Relaxed structures: BaGeOsO6

Films of BaGeOsO6 with (11-20) faces were cut to different thicknesses. Each has the bulk's composition, and bare surfaces. Indices refer to the conventional cell of the ordered crystal (P312). The in-plane lattice was held at the bulk's, and all atoms relaxed.

The (11-20) surface of BaGeOsO6 (P312), 5.2 Å film, relaxed in HSE06:
18
Lattice="5.6262 0 0 0 8.9288 0 0 0 17.6725" pbc="T T F"
O 3.185 7.054 5.681
O 3.25 2.814 7.047
Os 3.005 7.513 7.257
O 1.812 0.021 7.542
O 4.155 0.014 7.728
Ge 2.962 1.437 8.006
Ba 5.406 3.939 7.956
O 1.689 6.435 8.122
O 4.058 6.488 8.47
O 1.568 2.024 9.202
O 3.938 1.97 9.551
Ge 2.664 5.902 9.667
Ba 0.22 8.403 9.716
O 1.471 4.479 9.944
O 3.814 4.485 10.13
Os 2.622 3.049 10.415
O 2.376 7.278 10.626
O 2.441 2.589 11.992

The (11-20) surface of BaGeOsO6 (P312), 5.2 Å film, relaxed in PBEsol:
18
Lattice="5.6019 0 0 0 8.9302 0 0 0 17.6725" pbc="T T F"
O 3.163 7.005 5.668
O 3.253 2.871 7.056
Os 2.988 7.498 7.256
O 1.788 0.008 7.504
O 4.157 0.007 7.667
Ge 2.957 1.451 7.972
Ba 5.38 3.964 8.013
O 1.661 6.424 8.129
O 4.059 6.492 8.483
O 1.543 2.027 9.19
O 3.941 1.959 9.544
Ge 2.645 5.916 9.701
Ba 0.222 8.429 9.66
O 1.445 4.473 10.005
O 3.814 4.473 10.168
Os 2.614 3.033 10.417
O 2.349 7.336 10.616
O 2.439 2.54 12.004

The (11-20) surface of BaGeOsO6 (P312), 5.2 Å film, relaxed in r2SCAN:
18
Lattice="5.6225 0 0 0 8.9436 0 0 0 17.6725" pbc="T T F"
O 3.129 7.089 5.637
O 3.174 2.851 7.099
Os 2.976 7.528 7.235
O 1.773 0.02 7.549
O 4.137 0.022 7.7
Ge 2.933 1.437 8.028
Ba 5.438 3.923 7.956
O 1.669 6.426 8.112
O 4.067 6.478 8.413
O 1.556 2.006 9.26
O 3.953 1.954 9.56
Ge 2.689 5.909 9.644
Ba 0.185 8.394 9.716
O 1.485 4.494 9.972
O 3.85 4.492 10.123
Os 2.647 3.056 10.437
O 2.448 7.323 10.573
O 2.494 2.617 12.035

The (11-20) surface of BaGeOsO6 (P312), 7.7 Å film, relaxed in HSE06:
27
Lattice="5.6262 0 0 0 8.9288 0 0 0 20.2505" pbc="T T F"
O 2.855 6.64 6.122
O 4.008 2.635 6.523
O 2.018 0.171 7.435
Os 2.988 7.492 7.542
Ge 3.319 1.489 7.563
O 4.331 8.787 7.668
Ba 5.552 4.097 7.815
O 1.976 2.446 8.507
O 4.054 6.459 8.74
O 1.777 7.009 8.913
O 4.175 2.016 9.205
O 1.657 4.451 9.964
Os 2.813 2.958 10.125
Ge 2.813 5.965 10.125
Ba 0 8.694 10.125
O 3.969 4.451 10.287
O 1.452 2.016 11.046
O 3.849 7.009 11.337
O 1.573 6.459 11.51
O 3.65 2.446 11.743
Ba 0.075 4.097 12.435
O 1.295 8.787 12.582
Ge 2.308 1.489 12.687
Os 2.639 7.492 12.708
O 3.608 0.171 12.815
O 1.618 2.635 13.727
O 2.771 6.64 14.129

The (11-20) surface of BaGeOsO6 (P312), 7.7 Å film, relaxed in PBEsol:
27
Lattice="5.6019 0 0 0 8.9302 0 0 0 20.2505" pbc="T T F"
O 2.948 6.626 6.096
O 4.058 2.701 6.538
O 2.039 0.156 7.444
Ge 3.357 1.506 7.537
Os 3.035 7.495 7.532
O 4.385 8.795 7.612
Ba 5.549 4.132 7.886
O 1.975 2.474 8.475
O 4.107 6.533 8.783
O 1.764 6.943 8.84
O 4.181 1.966 9.222
O 1.616 4.423 10.05
Os 2.801 2.927 10.125
Ge 2.801 5.954 10.125
Ba 0 8.643 10.125
O 3.986 4.423 10.201
O 1.421 1.966 11.029
O 3.838 6.943 11.411
O 1.495 6.533 11.467
O 3.626 2.474 11.775
Ba 0.052 4.132 12.365
O 1.217 8.795 12.639
Ge 2.245 1.506 12.713
Os 2.567 7.495 12.718
O 3.563 0.156 12.806
O 1.544 2.701 13.713
O 2.654 6.626 14.155

The (11-20) surface of BaGeOsO6 (P312), 7.7 Å film, relaxed in r2SCAN:
27
Lattice="5.6225 0 0 0 8.9436 0 0 0 20.2505" pbc="T T F"
O 2.878 6.644 6.103
O 4.04 2.66 6.532
O 2.026 0.17 7.505
Os 3.007 7.502 7.535
Ge 3.35 1.496 7.558
O 4.364 8.804 7.601
Ba 5.569 4.158 7.832
O 1.991 2.499 8.47
O 4.091 6.524 8.762
O 1.765 6.947 8.875
O 4.179 1.964 9.217
O 1.631 4.444 10.044
Os 2.811 2.946 10.125
Ge 2.811 5.959 10.125
Ba 0 8.681 10.125
O 3.992 4.444 10.206
O 1.444 1.964 11.034
O 3.858 6.947 11.376
O 1.532 6.524 11.488
O 3.631 2.499 11.781
Ba 0.053 4.158 12.418
O 1.259 8.804 12.65
O 3.597 0.17 12.745
Ge 2.273 1.496 12.693
Os 2.616 7.502 12.715
O 1.583 2.66 13.719
O 2.745 6.644 14.148

The (11-20) surface of BaGeOsO6 (P312), 10.3 Å film, relaxed in HSE06:
36
Lattice="5.6262 0 0 0 8.9288 0 0 0 22.8284" pbc="T T F"
O 3.531 6.699 6.012
O 3.798 2.828 6.736
Os 3.285 7.493 7.449
O 2.104 0.026 7.509
O 4.452 0.05 7.534
Ge 3.276 1.512 7.671
Ba 0.059 4.137 7.9
O 1.979 6.469 8.425
O 1.834 2.293 8.734
O 4.255 6.87 8.928
O 4.083 1.879 9.327
Ba 0.318 8.901 9.811
O 3.987 4.393 9.867
Ge 2.93 5.934 9.974
Os 2.809 2.939 10.244
O 1.701 4.467 10.277
O 1.843 7.086 10.988
O 1.643 1.918 11.304
O 3.983 6.382 11.524
O 3.783 2.622 11.84
O 3.925 0.003 12.551
Os 2.817 7.403 12.585
Ge 2.696 1.469 12.854
Ba 5.309 4.436 13.018
O 1.639 8.858 12.961
O 1.544 6.343 13.501
O 1.371 2.405 13.901
O 3.792 6.758 14.095
O 3.647 2.004 14.403
Ba 5.568 8.601 14.929
Ge 2.35 5.977 15.157
O 1.175 4.515 15.295
O 3.522 4.491 15.319
Os 2.341 3.029 15.38
O 1.828 7.293 16.092
O 2.095 2.235 16.816

The (11-20) surface of BaGeOsO6 (P312), 10.3 Å film, relaxed in PBEsol:
36
Lattice="5.6019 0 0 0 8.9302 0 0 0 22.8284" pbc="T T F"
O 3.602 6.648 6.02
O 3.936 2.882 6.73
Os 3.339 7.492 7.449
O 2.156 0.02 7.452
O 4.525 0.042 7.476
Ge 3.357 1.542 7.619
Ba 0.137 4.195 7.938
O 1.999 6.489 8.41
O 1.878 2.314 8.659
O 4.292 6.899 8.961
O 4.134 1.848 9.323
Ba 0.431 8.914 9.688
O 4.026 4.38 9.853
Ge 2.94 5.925 9.991
Os 2.839 2.919 10.221
O 1.705 4.443 10.265
O 1.81 7.088 10.987
O 1.643 1.866 11.241
O 3.958 6.331 11.587
O 3.792 2.623 11.841
Os 2.763 7.385 12.608
O 3.897 8.908 12.564
Ge 2.662 1.46 12.838
O 1.575 8.845 12.975
Ba 5.171 4.449 13.14
O 1.467 6.313 13.505
O 1.31 2.434 13.868
O 3.724 6.779 14.169
O 3.603 2.024 14.419
Ba 5.465 8.66 14.891
Ge 2.245 6.007 15.21
Os 2.263 3.027 15.379
O 1.077 4.507 15.352
O 3.446 4.486 15.377
O 1.666 7.347 16.098
O 2 2.183 16.808

The (11-20) surface of BaGeOsO6 (P312), 10.3 Å film, relaxed in r2SCAN:
36
Lattice="5.6225 0 0 0 8.9436 0 0 0 22.8284" pbc="T T F"
O 3.468 6.725 5.967
O 3.747 2.858 6.769
Os 3.242 7.506 7.428
O 2.048 0.02 7.532
O 4.411 0.057 7.508
Ge 3.226 1.521 7.683
Ba 0.051 4.192 7.889
O 1.944 6.449 8.408
O 1.768 2.309 8.74
O 4.245 6.861 8.89
O 4.022 1.839 9.354
O 3.958 4.38 9.843
Ba 0.266 8.908 9.85
Ge 2.918 5.933 9.957
Os 2.761 2.939 10.264
O 1.659 4.493 10.324
O 1.863 7.118 10.963
O 1.597 1.912 11.342
O 4.025 6.384 11.487
O 3.759 2.646 11.866
O 3.964 0.021 12.505
Os 2.862 7.411 12.565
Ge 2.704 1.462 12.871
Ba 5.357 4.436 12.978
O 1.664 8.852 12.985
O 1.6 6.311 13.475
O 1.378 2.389 13.938
O 3.855 6.781 14.088
O 3.679 1.977 14.421
Ba 5.571 8.664 14.94
Ge 2.397 5.993 15.145
O 1.211 4.529 15.32
O 3.575 4.492 15.297
Os 2.38 3.035 15.4
O 1.875 7.33 16.059
O 2.154 2.254 16.862
